Relaxed structures from a DFT study of these cases:
- MoO2Cl2 adsorbed on a full inhibitor layer of butanoic acid (bound by nPrCOOH → C4H7O* + O* + ½ H2; 3.9 per nm²) on bare Mo(110)
- the reaction [O]* + MoO2Cl2 → Cl* + [O]MoO2Cl* at a full inhibitor layer of butanoic acid (bound by nPrCOOH → C4H7O* + O* + ½ H2; 3.9 per nm²) on bare Mo(110)
- the reaction MoO2Cl2 → MoO2Cl* + Cl* at a full inhibitor layer of butanoic acid (bound by nPrCOOH → C4H7O* + O* + ½ H2; 3.9 per nm²) on bare Mo(110)
- the reaction MoO2Cl2 → MoOCl2* + O* at a full inhibitor layer of butanoic acid (bound by nPrCOOH → C4H7O* + O* + ½ H2; 3.9 per nm²) on bare Mo(110)
- the reaction MoO2Cl2 → MoO2Cl2* (between the inhibitors) at a full inhibitor layer of butanoic acid (bound by nPrCOOH → C4H7O* + O* + ½ H2; 3.9 per nm²) on bare Mo(110)
- MoO2Cl2 adsorbed on a full inhibitor layer of butanoic acid (bound by nPrCOOH → C4H7O* + O* + ½ H2; 3.9 per nm²), less one molecule per cell, on bare Mo(110)
- the reaction MoO2Cl2 → MoO2Cl* + Cl* at a full inhibitor layer of butanoic acid (bound by nPrCOOH → C4H7O* + O* + ½ H2; 3.9 per nm²), less one molecule per cell, on bare Mo(110)

They can include metastable forms and reference structures, such as a clean host or a free molecule. Learned potentials proposed many of the starting structures, and made any amorphous part.

A slab (C24Cl2H42Mo89O14, net moment 1.6 μB), relaxed in r2SCAN+rVV10 with the first 44 atoms held:
171
Lattice="12.9631 0 0 -6.1003 11.8623 0 0 0 27.5" pbc="T T F"
Mo 6.482 0 6
Mo 9.15 0.539 6
Mo 11.819 1.078 6
Mo 1.525 1.618 6
Mo 4.194 2.157 6
Mo 6.863 2.696 6
Mo 9.532 3.235 6
Mo -0.762 3.774 6
Mo 1.906 4.314 6
Mo 4.575 4.853 6
Mo 7.244 5.392 6
Mo -3.05 5.931 6
Mo -0.381 6.47 6
Mo 2.288 7.01 6
Mo 4.957 7.549 6
Mo 7.625 8.088 6
Mo -2.669 8.627 6
Mo 0 9.166 6
Mo 2.669 9.706 6
Mo 5.338 10.245 6
Mo -4.957 10.784 6
Mo -2.288 11.323 6
Mo 0 0 8.223
Mo 2.669 0.539 8.223
Mo 5.338 1.078 8.223
Mo 8.007 1.618 8.223
Mo 10.676 2.157 8.223
Mo 0.381 2.696 8.223
Mo 3.05 3.235 8.223
Mo 5.719 3.774 8.223
Mo 8.388 4.314 8.223
Mo -1.906 4.853 8.223
Mo 0.763 5.392 8.223
Mo 3.431 5.931 8.223
Mo 6.1 6.47 8.223
Mo 8.769 7.01 8.223
Mo -1.525 7.549 8.223
Mo 1.144 8.088 8.223
Mo 3.813 8.627 8.223
Mo 6.482 9.166 8.223
Mo -3.813 9.706 8.223
Mo -1.144 10.245 8.223
Mo 1.525 10.784 8.223
Mo 4.194 11.323 8.223
Mo 9.121 0.517 10.446
Mo 1.517 1.647 10.424
Mo 4.162 2.127 10.395
Mo 9.528 3.247 10.444
Mo 2.341 6.974 10.425
Mo 4.984 7.533 10.446
Mo 7.603 8.08 10.437
Mo 5.333 10.257 10.428
Mo 11.809 1.11 10.467
Mo 6.849 2.662 10.465
Mo -0.771 3.782 10.454
Mo 1.87 4.308 10.454
Mo 4.588 4.815 10.455
Mo 7.269 5.402 10.485
Mo -3.048 5.939 10.456
Mo -0.387 6.49 10.474
Mo -2.652 8.645 10.515
Mo 0.016 9.169 10.516
Mo 2.696 9.672 10.468
Mo -4.939 10.79 10.459
Mo -2.253 11.329 10.51
Mo 0.372 11.829 10.461
Mo 12.932 0.043 12.518
Mo -3.787 9.696 12.536
Mo 7.985 1.604 12.586
Mo 10.622 2.112 12.641
Mo 5.709 3.778 12.553
Mo 8.312 4.317 12.648
Mo 0.809 5.34 12.623
Mo 3.381 5.972 12.638
Mo 3.792 8.637 12.645
Mo 6.433 9.14 12.639
Mo 2.471 0.63 12.684
Mo 5.187 1.104 12.72
Mo 3.096 3.209 12.668
Mo -1.917 4.847 12.658
Mo 6.128 6.504 12.727
Mo 8.816 7.112 12.695
Mo 1.095 7.977 12.685
Mo 1.617 10.754 12.692
Mo 4.195 11.375 12.727
Mo 0.366 2.728 12.813
Mo -1.547 7.491 12.778
Mo -0.965 10.183 12.858
O 6.762 4.892 13.84
O 4.676 2.73 13.902
O -1.322 3.334 13.854
O 2.761 7.464 13.86
O 3.144 10.123 13.896
O 5.896 10.694 13.881
O -2.919 10.831 14.019
C 6.695 0.483 14.092
O 9.425 5.371 14.089
O 8.083 8.655 14.123
C 3.935 0.117 14.243
O 0.808 1.048 14.19
C 2.331 4.465 14.19
O 0.972 4.183 14.315
C -2.585 6.351 14.305
C 7.093 7.694 14.265
O 10.464 0.866 14.388
O 0.434 10.993 14.369
C 0.107 8.3 14.488
O -1.122 8.808 14.481
H 8.183 1.973 14.706
Mo 12.146 0.556 15.206
C 7.372 1.31 15.155
H 4.05 4.823 15.39
H 6.656 2.06 15.518
C 2.961 4.836 15.51
H 4.746 6.835 15.466
C 4.096 0.379 15.712
C 6.8 7.415 15.715
H 1.781 8.459 15.743
H 4.974 8.548 15.73
H 4.367 1.43 15.836
H 2.678 5.856 15.801
C -2.367 6.525 15.788
C 0.738 8.142 15.848
H 7.127 6.393 15.946
H 2.62 11.676 15.916
H -1.32 6.771 15.952
H -1.135 11.658 16.048
H 0.801 7.068 16.079
H -2.935 7.405 16.123
C 5.316 7.559 16.052
H 10.687 4.411 16.162
C 8.013 0.548 16.308
H 2.716 2.834 16.258
H 7.392 8.11 16.321
H 2.058 0.662 16.356
H -3.515 10.85 16.377
C 2.903 0.01 16.595
C 2.554 3.856 16.615
H 9.159 5.14 16.621
C -2.722 5.296 16.623
Cl -0.659 2.279 16.742
H -0.056 9.945 16.677
H 9.47 2.082 16.778
H 1.481 3.944 16.787
H 1.124 11.847 16.817
Cl 6.063 10.863 16.885
C 0.072 8.906 16.988
H -0.93 8.517 17.181
C 8.694 1.5 17.28
C 5.049 7.371 17.535
H 7.974 2.199 17.714
H 4.394 3.937 17.767
H 3.982 7.457 17.754
C 3.321 4.098 17.905
H 5.385 6.39 17.878
C -2.209 5.437 18.049
C 3.254 0.144 18.069
H 9.172 0.956 18.096
H -1.12 5.543 18.06
H 5.571 8.131 18.121
H 1.905 9.281 18.083
H 3.593 1.156 18.303
H 3.184 5.122 18.258
C 0.919 8.84 18.251
H -2.043 11.317 18.343
H -2.636 6.312 18.546
H 10.506 4.555 18.641
H 1.068 7.806 18.574
H 2.977 3.426 18.694
H -3.711 11.789 18.698
H 0.447 9.379 19.075

A slab (C24Cl2H42Mo89O14), relaxed in r2SCAN+rVV10 with the first 44 atoms held:
171
Lattice="12.9631 0 0 -6.1003 11.8623 0 0 0 27.5" pbc="T T F"
Mo 6.482 0 6
Mo 9.15 0.539 6
Mo 11.819 1.078 6
Mo 1.525 1.618 6
Mo 4.194 2.157 6
Mo 6.863 2.696 6
Mo 9.532 3.235 6
Mo -0.762 3.774 6
Mo 1.906 4.314 6
Mo 4.575 4.853 6
Mo 7.244 5.392 6
Mo -3.05 5.931 6
Mo -0.381 6.47 6
Mo 2.288 7.01 6
Mo 4.957 7.549 6
Mo 7.625 8.088 6
Mo -2.669 8.627 6
Mo 0 9.166 6
Mo 2.669 9.706 6
Mo 5.338 10.245 6
Mo -4.957 10.784 6
Mo -2.288 11.323 6
Mo 0 0 8.223
Mo 2.669 0.539 8.223
Mo 5.338 1.078 8.223
Mo 8.007 1.618 8.223
Mo 10.676 2.157 8.223
Mo 0.381 2.696 8.223
Mo 3.05 3.235 8.223
Mo 5.719 3.774 8.223
Mo 8.388 4.314 8.223
Mo -1.906 4.853 8.223
Mo 0.763 5.392 8.223
Mo 3.431 5.931 8.223
Mo 6.1 6.47 8.223
Mo 8.769 7.01 8.223
Mo -1.525 7.549 8.223
Mo 1.144 8.088 8.223
Mo 3.813 8.627 8.223
Mo 6.482 9.166 8.223
Mo -3.813 9.706 8.223
Mo -1.144 10.245 8.223
Mo 1.525 10.784 8.223
Mo 4.194 11.323 8.223
Mo 9.132 0.569 10.436
Mo 4.199 2.15 10.412
Mo -0.753 3.76 10.41
Mo 1.902 4.296 10.443
Mo 4.576 4.843 10.431
Mo -0.384 6.478 10.431
Mo 2.31 6.987 10.42
Mo 2.679 9.653 10.415
Mo 5.32 10.298 10.45
Mo 0.373 11.836 10.43
Mo 11.804 1.111 10.457
Mo 1.554 1.621 10.479
Mo 6.879 2.703 10.458
Mo 9.531 3.266 10.481
Mo 7.257 5.441 10.482
Mo 9.915 5.919 10.477
Mo 4.979 7.563 10.473
Mo 7.636 8.116 10.466
Mo -2.671 8.605 10.488
Mo -0.011 9.15 10.46
Mo -4.961 10.776 10.505
Mo -2.27 11.33 10.489
Mo 5.699 3.777 12.473
Mo 2.596 0.506 12.583
Mo 7.911 1.546 12.602
Mo 0.757 5.431 12.562
Mo 3.414 5.957 12.613
Mo 6.176 6.492 12.645
Mo 3.82 8.592 12.587
Mo 1.543 10.814 12.588
Mo 4.109 11.28 12.644
Mo -0.066 0.218 12.704
Mo 5.326 1.132 12.725
Mo 10.635 2.169 12.72
Mo 0.397 2.794 12.72
Mo 3.101 3.277 12.72
Mo -1.805 4.828 12.729
Mo -1.501 7.461 12.689
Mo 1.099 8.12 12.709
Mo 6.409 9.212 12.718
Mo -3.711 9.654 12.666
Mo -1.129 10.277 12.723
Mo 8.365 4.323 12.823
Mo 8.821 6.977 12.777
O 2.724 7.443 13.833
O 11.309 0.619 13.853
O -1.137 3.269 13.931
O 4.787 9.775 13.855
O 4.784 2.779 14.045
O 6.555 4.798 14.017
O 7.194 10.635 14.136
C -4.53 11.233 14.092
C 1.659 4.286 14.156
C 7.262 7.943 14.182
O 1.764 2.93 14.338
C -2.666 5.868 14.35
O 8.588 8.384 14.287
C -0.197 8.621 14.329
O -1.525 8.888 14.296
O -0.642 11.624 14.289
C 0.763 11.805 14.277
O 8.94 5.643 14.353
Cl 8.929 2.634 14.561
H 9.472 0.139 15.196
H 2.879 0.558 15.331
H 5.671 7.108 15.33
C 1.494 5.089 15.439
H 0.509 5.579 15.414
C -4.045 11.695 15.445
H 2.235 5.891 15.471
C 6.681 7.503 15.495
Mo 5.578 3.919 15.624
C 7.365 0.185 15.689
C -2.265 6.364 15.719
C 0.397 8.65 15.727
H 1.327 9.224 15.682
H 0.564 1.33 15.838
H -1.18 6.466 15.783
H -2.691 7.37 15.82
H 7.284 6.684 15.906
H 2.79 10.527 15.905
H -3.588 10.823 15.942
H 7.243 1.235 15.977
H 0.723 7.635 15.984
C 2.701 11.617 15.968
O 4.557 5.196 16.062
H 5.975 9.446 16.1
H 11.006 3.624 16.157
C 0.936 0.416 16.312
H 6.964 11.575 16.319
H 0.581 11.51 16.351
C 6.583 8.641 16.519
H -0.91 10.17 16.531
O 6.982 4.01 16.565
H 0.772 3.526 16.734
H 2.514 3.677 16.698
C 1.588 4.252 16.712
H 9.103 5.305 16.706
H 7.584 9.051 16.69
C -0.508 9.197 16.829
Cl 4.68 2.152 16.861
C -2.799 5.502 16.874
H -1.372 8.543 16.955
C -2.051 4.194 17.083
C 9.293 0.249 17.321
H 9.269 1.34 17.362
H -1.043 4.379 17.457
H 4.219 11.788 17.505
C 1.387 0.701 17.737
H 4.968 7.751 17.654
H 2.204 1.422 17.763
H 10.398 3.571 17.818
H -2.74 6.106 17.786
C 5.977 8.138 17.821
C 1.557 5.151 17.938
H 2.415 5.827 17.94
H 0.649 5.762 17.967
H 1.12 9.961 18.046
C 0.252 9.305 18.144
H 2.569 11.739 18.138
H 6.572 7.327 18.248
H -4.368 11.649 18.227
H 0.561 1.103 18.327
H 0.618 8.327 18.467
H 5.914 8.939 18.561
H 1.589 4.563 18.857
H -0.382 9.705 18.936

A slab (C24Cl2H42Mo89O14), relaxed in r2SCAN+rVV10 with the first 44 atoms held:
171
Lattice="12.9631 0 0 -6.1003 11.8623 0 0 0 27.5" pbc="T T F"
Mo 6.482 0 6
Mo 9.15 0.539 6
Mo 11.819 1.078 6
Mo 1.525 1.618 6
Mo 4.194 2.157 6
Mo 6.863 2.696 6
Mo 9.532 3.235 6
Mo -0.762 3.774 6
Mo 1.906 4.314 6
Mo 4.575 4.853 6
Mo 7.244 5.392 6
Mo -3.05 5.931 6
Mo -0.381 6.47 6
Mo 2.288 7.01 6
Mo 4.957 7.549 6
Mo 7.625 8.088 6
Mo -2.669 8.627 6
Mo 0 9.166 6
Mo 2.669 9.706 6
Mo 5.338 10.245 6
Mo -4.957 10.784 6
Mo -2.288 11.323 6
Mo 0 0 8.223
Mo 2.669 0.539 8.223
Mo 5.338 1.078 8.223
Mo 8.007 1.618 8.223
Mo 10.676 2.157 8.223
Mo 0.381 2.696 8.223
Mo 3.05 3.235 8.223
Mo 5.719 3.774 8.223
Mo 8.388 4.314 8.223
Mo -1.906 4.853 8.223
Mo 0.763 5.392 8.223
Mo 3.431 5.931 8.223
Mo 6.1 6.47 8.223
Mo 8.769 7.01 8.223
Mo -1.525 7.549 8.223
Mo 1.144 8.088 8.223
Mo 3.813 8.627 8.223
Mo 6.482 9.166 8.223
Mo -3.813 9.706 8.223
Mo -1.144 10.245 8.223
Mo 1.525 10.784 8.223
Mo 4.194 11.323 8.223
Mo 9.127 0.527 10.447
Mo 1.526 1.659 10.445
Mo 4.164 2.122 10.395
Mo 9.531 3.247 10.432
Mo 1.874 4.317 10.448
Mo 2.34 6.974 10.427
Mo 4.983 7.528 10.443
Mo 7.606 8.077 10.424
Mo 5.327 10.253 10.418
Mo 11.824 1.115 10.477
Mo 6.838 2.652 10.467
Mo -0.768 3.784 10.464
Mo 4.584 4.808 10.452
Mo 7.266 5.391 10.486
Mo -3.043 5.937 10.46
Mo -0.389 6.496 10.47
Mo -2.651 8.65 10.522
Mo 0.014 9.152 10.496
Mo 2.697 9.678 10.466
Mo -4.95 10.794 10.473
Mo -2.273 11.327 10.518
Mo 0.372 11.817 10.456
Mo 12.943 0.028 12.529
Mo 7.987 1.597 12.574
Mo 10.646 2.115 12.625
Mo 5.704 3.756 12.555
Mo 8.307 4.308 12.63
Mo 0.802 5.334 12.616
Mo 3.388 5.978 12.64
Mo 3.775 8.633 12.632
Mo 6.422 9.138 12.616
Mo -3.838 9.684 12.57
Mo 2.552 0.567 12.697
Mo 5.176 1.091 12.719
Mo 3.097 3.222 12.657
Mo -1.915 4.877 12.66
Mo 6.116 6.477 12.715
Mo 8.795 7.105 12.699
Mo 1.089 7.972 12.683
Mo 1.631 10.759 12.682
Mo 4.237 11.372 12.748
Mo -1.569 7.523 12.788
Mo 0.326 2.729 12.894
Mo -0.921 10.232 12.91
O 6.757 4.861 13.835
O 5.855 10.636 13.789
O 4.654 2.697 13.902
O 2.749 7.469 13.858
O 3.155 10.118 13.884
O -1.433 3.376 13.984
C 6.712 0.505 14.085
O 0.908 1.12 14.115
O 9.415 5.359 14.076
O 7.987 8.634 14.134
O -3.341 10.914 14.126
C 2.338 4.485 14.172
C -2.645 6.382 14.307
C 7.024 7.651 14.263
C -2.107 11.52 14.264
O 10.46 0.968 14.439
O 0.986 4.203 14.351
O 0.496 11.012 14.37
C 0.059 8.321 14.475
O -1.177 8.811 14.505
H 8.172 2.029 14.688
Mo 12.129 1.604 14.972
C 7.383 1.344 15.144
H 4.05 5.237 15.214
C 3.007 4.963 15.438
H 6.654 2.075 15.519
H 4.54 7.787 15.625
C 4.204 0.09 15.704
C 6.662 7.405 15.702
H 1.757 8.494 15.708
H 4.009 1.165 15.785
H 2.516 5.87 15.807
C -2.464 6.599 15.793
C 0.718 8.166 15.824
H 5.517 9.233 15.835
H 6.494 6.333 15.851
H 2.685 11.744 15.879
H -1.394 6.542 16.014
H 0.789 7.091 16.043
H -2.758 7.63 16.023
H -0.845 11.832 15.964
H 3.426 2.97 16.107
C 5.416 8.19 16.145
C 8.054 0.584 16.283
H 7.517 7.703 16.321
H 10.056 4.597 16.432
C 3.005 3.885 16.527
H 8.681 5.678 16.508
H -3.813 11.396 16.523
Cl 6.462 11.726 16.463
H -2.609 10.126 16.592
C 9.756 5.615 16.69
H -0.129 9.939 16.675
C -2.757 11.203 16.718
H 9.456 2.159 16.784
Cl -0.707 3.048 16.769
H 1.97 3.668 16.802
H 1.187 11.846 16.785
C 0.06 8.908 16.982
H -0.914 8.472 17.213
C 8.705 1.535 17.274
H 4.853 4.498 17.479
H 7.966 2.2 17.729
C 3.806 4.321 17.744
C 5.221 8.115 17.651
H 5.152 7.08 17.995
H 4.307 8.631 17.95
H 1.901 9.39 18.016
H 9.209 0.989 18.073
C -2.404 11.627 18.136
H 3.409 5.246 18.168
C -2.899 5.887 18.155
H 6.055 8.589 18.174
C 0.952 8.886 18.216
H 3.542 0.839 18.27
H -1.828 5.786 18.352
H -3.198 6.899 18.444
H -1.357 11.411 18.369
H 3.783 3.559 18.525
H 1.177 7.862 18.524
H 9.541 5.184 18.805
H -3.025 11.111 18.871
H 0.475 9.39 19.058

A slab (C24Cl2H42Mo89O14), relaxed in r2SCAN+rVV10 with the first 44 atoms held:
171
Lattice="12.9631 0 0 -6.1003 11.8623 0 0 0 27.5" pbc="T T F"
Mo 6.482 0 6
Mo 9.15 0.539 6
Mo 11.819 1.078 6
Mo 1.525 1.618 6
Mo 4.194 2.157 6
Mo 6.863 2.696 6
Mo 9.532 3.235 6
Mo -0.762 3.774 6
Mo 1.906 4.314 6
Mo 4.575 4.853 6
Mo 7.244 5.392 6
Mo -3.05 5.931 6
Mo -0.381 6.47 6
Mo 2.288 7.01 6
Mo 4.957 7.549 6
Mo 7.625 8.088 6
Mo -2.669 8.627 6
Mo 0 9.166 6
Mo 2.669 9.706 6
Mo 5.338 10.245 6
Mo -4.957 10.784 6
Mo -2.288 11.323 6
Mo 0 0 8.223
Mo 2.669 0.539 8.223
Mo 5.338 1.078 8.223
Mo 8.007 1.618 8.223
Mo 10.676 2.157 8.223
Mo 0.381 2.696 8.223
Mo 3.05 3.235 8.223
Mo 5.719 3.774 8.223
Mo 8.388 4.314 8.223
Mo -1.906 4.853 8.223
Mo 0.763 5.392 8.223
Mo 3.431 5.931 8.223
Mo 6.1 6.47 8.223
Mo 8.769 7.01 8.223
Mo -1.525 7.549 8.223
Mo 1.144 8.088 8.223
Mo 3.813 8.627 8.223
Mo 6.482 9.166 8.223
Mo -3.813 9.706 8.223
Mo -1.144 10.245 8.223
Mo 1.525 10.784 8.223
Mo 4.194 11.323 8.223
Mo 9.124 0.526 10.446
Mo 4.165 2.123 10.39
Mo 9.532 3.245 10.435
Mo 1.878 4.315 10.445
Mo 2.336 6.975 10.426
Mo 4.984 7.532 10.448
Mo 7.605 8.072 10.421
Mo 5.327 10.251 10.416
Mo 11.821 1.111 10.478
Mo 1.519 1.654 10.452
Mo 6.841 2.655 10.46
Mo -0.764 3.78 10.47
Mo 4.585 4.813 10.451
Mo 7.268 5.395 10.488
Mo -3.037 5.932 10.465
Mo -0.388 6.494 10.465
Mo -2.666 8.643 10.522
Mo 0.006 9.163 10.52
Mo 2.694 9.678 10.468
Mo -4.952 10.791 10.468
Mo -2.267 11.324 10.515
Mo 0.37 11.826 10.459
Mo 12.943 0.001 12.537
Mo 5.713 3.765 12.549
Mo -3.821 9.7 12.545
Mo 7.979 1.583 12.578
Mo 10.651 2.106 12.623
Mo 8.309 4.295 12.628
Mo 0.801 5.327 12.613
Mo 3.396 5.98 12.642
Mo 3.774 8.631 12.633
Mo 6.431 9.128 12.614
Mo 2.496 0.616 12.672
Mo 5.179 1.096 12.721
Mo 3.096 3.219 12.658
Mo -1.914 4.862 12.669
Mo 6.109 6.47 12.729
Mo 8.751 7.132 12.71
Mo 1.093 7.978 12.689
Mo 1.619 10.75 12.691
Mo 4.212 11.37 12.741
Mo -1.54 7.466 12.786
Mo 0.331 2.722 12.912
Mo -0.954 10.186 12.87
O 6.768 4.862 13.841
O 5.833 10.628 13.783
O 4.677 2.719 13.897
O 2.751 7.465 13.861
O 3.145 10.115 13.885
O -1.427 3.359 13.992
O -2.971 10.809 14.041
C 6.706 0.481 14.086
O 0.895 1.079 14.134
O 9.446 5.335 14.056
O 7.985 8.64 14.146
C 2.338 4.471 14.176
C -2.106 11.859 14.245
C -2.719 6.442 14.303
C 7.003 7.669 14.277
O 10.433 0.96 14.43
O 0.988 4.196 14.355
O 0.467 10.985 14.371
C 0.057 8.216 14.482
O -1.143 8.801 14.473
H 8.2 1.977 14.681
Mo 12.108 1.578 14.971
C 7.386 1.322 15.138
H 4.03 5.289 15.208
C 3.003 4.967 15.437
H 6.677 2.082 15.493
H 4.488 7.826 15.606
C 4.206 0.238 15.714
C 6.608 7.441 15.712
H 4.713 1.197 15.836
H 2.472 5.847 15.816
C -2.678 6.732 15.788
C 0.592 7.88 15.85
H 1.682 7.939 15.794
H 5.467 9.274 15.78
H 6.426 6.372 15.865
H -3.098 7.734 15.949
H 2.641 11.704 15.92
H 3.577 3.016 16.127
H -1.635 6.808 16.098
H 0.373 6.819 16.051
C 5.361 8.242 16.12
H -1.204 11.325 16.07
H 2.258 0.99 16.247
C 8.025 0.573 16.3
H 7.452 7.733 16.348
H 8.544 5.592 16.376
H -3.694 11.12 16.39
C 3.061 3.891 16.527
H 10.058 4.726 16.515
Cl 6.372 11.698 16.478
C 2.938 0.196 16.563
C 9.59 5.701 16.671
H 7.233 0.011 16.806
H 9.461 2.127 16.774
Cl -0.691 3.032 16.762
H 2.04 3.586 16.771
H 0.364 9.792 16.776
H -1.014 8.738 17.024
C 0.078 8.758 16.987
C 8.693 1.532 17.274
H 4.813 4.668 17.541
C 5.15 8.221 17.626
H 7.965 2.224 17.707
C 3.774 4.412 17.766
H 4.251 8.78 17.895
C 3.265 0.35 18.04
H 5.043 7.202 18.005
H 9.178 0.994 18.089
C 9.689 6.094 18.138
H 5.992 8.687 18.142
H 3.799 1.285 18.231
H 3.286 5.31 18.152
H 9.211 7.061 18.324
C 0.66 8.311 18.321
H 1.752 8.344 18.304
H -2.201 11.394 18.391
H -2.23 6.176 18.451
H 2.354 0.355 18.641
H 3.778 3.668 18.565
H 0.365 7.283 18.552
H 9.208 5.354 18.779
H 0.319 8.948 19.138

A slab (C24Cl2H42Mo89O14, net moment 1.8 μB), relaxed in r2SCAN+rVV10 with the first 44 atoms held:
171
Lattice="12.9631 0 0 -6.1003 11.8623 0 0 0 27.5" pbc="T T F"
Mo 6.482 0 6
Mo 9.15 0.539 6
Mo 11.819 1.078 6
Mo 1.525 1.618 6
Mo 4.194 2.157 6
Mo 6.863 2.696 6
Mo 9.532 3.235 6
Mo -0.762 3.774 6
Mo 1.906 4.314 6
Mo 4.575 4.853 6
Mo 7.244 5.392 6
Mo -3.05 5.931 6
Mo -0.381 6.47 6
Mo 2.288 7.01 6
Mo 4.957 7.549 6
Mo 7.625 8.088 6
Mo -2.669 8.627 6
Mo 0 9.166 6
Mo 2.669 9.706 6
Mo 5.338 10.245 6
Mo -4.957 10.784 6
Mo -2.288 11.323 6
Mo 0 0 8.223
Mo 2.669 0.539 8.223
Mo 5.338 1.078 8.223
Mo 8.007 1.618 8.223
Mo 10.676 2.157 8.223
Mo 0.381 2.696 8.223
Mo 3.05 3.235 8.223
Mo 5.719 3.774 8.223
Mo 8.388 4.314 8.223
Mo -1.906 4.853 8.223
Mo 0.763 5.392 8.223
Mo 3.431 5.931 8.223
Mo 6.1 6.47 8.223
Mo 8.769 7.01 8.223
Mo -1.525 7.549 8.223
Mo 1.144 8.088 8.223
Mo 3.813 8.627 8.223
Mo 6.482 9.166 8.223
Mo -3.813 9.706 8.223
Mo -1.144 10.245 8.223
Mo 1.525 10.784 8.223
Mo 4.194 11.323 8.223
Mo 9.117 0.522 10.438
Mo 1.539 1.641 10.42
Mo 4.175 2.13 10.38
Mo 9.538 3.255 10.449
Mo 1.879 4.314 10.45
Mo 2.337 6.971 10.431
Mo 4.973 7.543 10.444
Mo 7.584 8.097 10.399
Mo 5.322 10.273 10.421
Mo 11.834 1.108 10.478
Mo 6.851 2.664 10.476
Mo -0.756 3.792 10.465
Mo 4.583 4.81 10.456
Mo 7.256 5.411 10.491
Mo 9.907 5.931 10.482
Mo -0.398 6.48 10.473
Mo -2.657 8.631 10.512
Mo 0.013 9.143 10.497
Mo 2.687 9.68 10.476
Mo -4.96 10.775 10.458
Mo -2.284 11.311 10.508
Mo 0.368 11.813 10.457
Mo 0.003 0.063 12.595
Mo 2.644 0.514 12.586
Mo 7.993 1.587 12.568
Mo 10.621 2.132 12.553
Mo 5.719 3.754 12.557
Mo 0.771 5.333 12.634
Mo 3.369 5.975 12.638
Mo 3.768 8.648 12.639
Mo 6.387 9.181 12.617
Mo -3.835 9.64 12.579
Mo 5.216 1.082 12.714
Mo 3.117 3.184 12.667
Mo 8.334 4.268 12.7
Mo -1.986 4.89 12.749
Mo 6.125 6.459 12.711
Mo 8.758 7.106 12.733
Mo -1.574 7.488 12.741
Mo 1.067 7.966 12.682
Mo 1.592 10.767 12.704
Mo 4.231 11.38 12.737
Mo 0.467 2.677 12.766
Mo -0.998 10.203 12.903
O -1.261 3.243 13.845
O 5.848 10.701 13.822
O 4.667 2.67 13.902
O 6.739 4.873 13.856
O 2.725 7.476 13.85
O 3.139 10.146 13.879
C 6.702 0.46 14.111
O 7.925 8.678 14.131
O -3.494 10.949 14.128
C 2.35 4.496 14.157
C 6.958 7.694 14.248
O 0.398 1.26 14.322
O 1.007 4.149 14.306
O 9.574 4.838 14.304
C -2.208 11.447 14.258
O 10.268 1.052 14.367
C 9.749 6.207 14.361
O 0.414 10.973 14.387
C -0.017 8.155 14.464
O -1.22 8.734 14.472
H 8.098 1.983 14.807
C 7.318 1.286 15.216
Mo 11.796 1.605 15.342
H 4.005 5.311 15.251
C 2.978 4.965 15.446
H 4.41 7.992 15.467
H 6.556 1.99 15.579
C 6.498 7.497 15.668
C -1.953 11.818 15.707
H 4.822 0.811 15.768
H 2.422 5.826 15.83
H 6.275 6.436 15.821
C -2.937 6.665 15.773
H -3.18 7.729 15.85
C 0.487 7.727 15.818
H 1.578 7.761 15.785
H 5.447 9.379 15.761
H 2.342 1.084 16.042
H -1.868 6.577 15.995
H 0.229 6.665 15.956
C 5.273 8.34 16.044
H 2.615 11.7 15.981
H 3.616 3.034 16.145
H -1.426 10.972 16.169
H 7.332 7.762 16.328
C 7.943 0.507 16.366
C 2.884 0.257 16.51
C 3.021 3.871 16.518
H 8.222 5.739 16.535
H -3.896 11.265 16.481
H 2.003 3.503 16.683
H 9.683 4.837 16.846
C 9.269 5.845 16.824
H 1.066 11.738 16.808
Cl -1.067 3.289 16.905
H 0.284 9.588 16.858
Cl 5.865 11.775 16.898
H 9.251 2.13 16.979
H -1.116 8.543 17.021
C -0.023 8.548 17
C 8.511 1.451 17.414
C 4.966 8.26 17.531
H 4.643 4.729 17.675
C 3.607 4.41 17.815
H 4.757 7.234 17.845
H 4.098 8.876 17.774
H 7.725 2.071 17.854
C 3.229 0.596 17.952
H 3.938 1.426 18.007
H 5.805 8.632 18.124
H 9.006 0.903 18.216
H 3.038 5.273 18.173
C 9.386 6.486 18.198
H 8.96 7.494 18.208
C 0.533 8.004 18.309
H 1.626 8.024 18.309
H 2.336 0.876 18.514
H -2.53 6.569 18.502
H 0.221 6.968 18.464
H -2.413 11.602 18.455
H 3.592 3.655 18.602
H 8.867 5.897 18.956
H 0.187 8.59 19.162
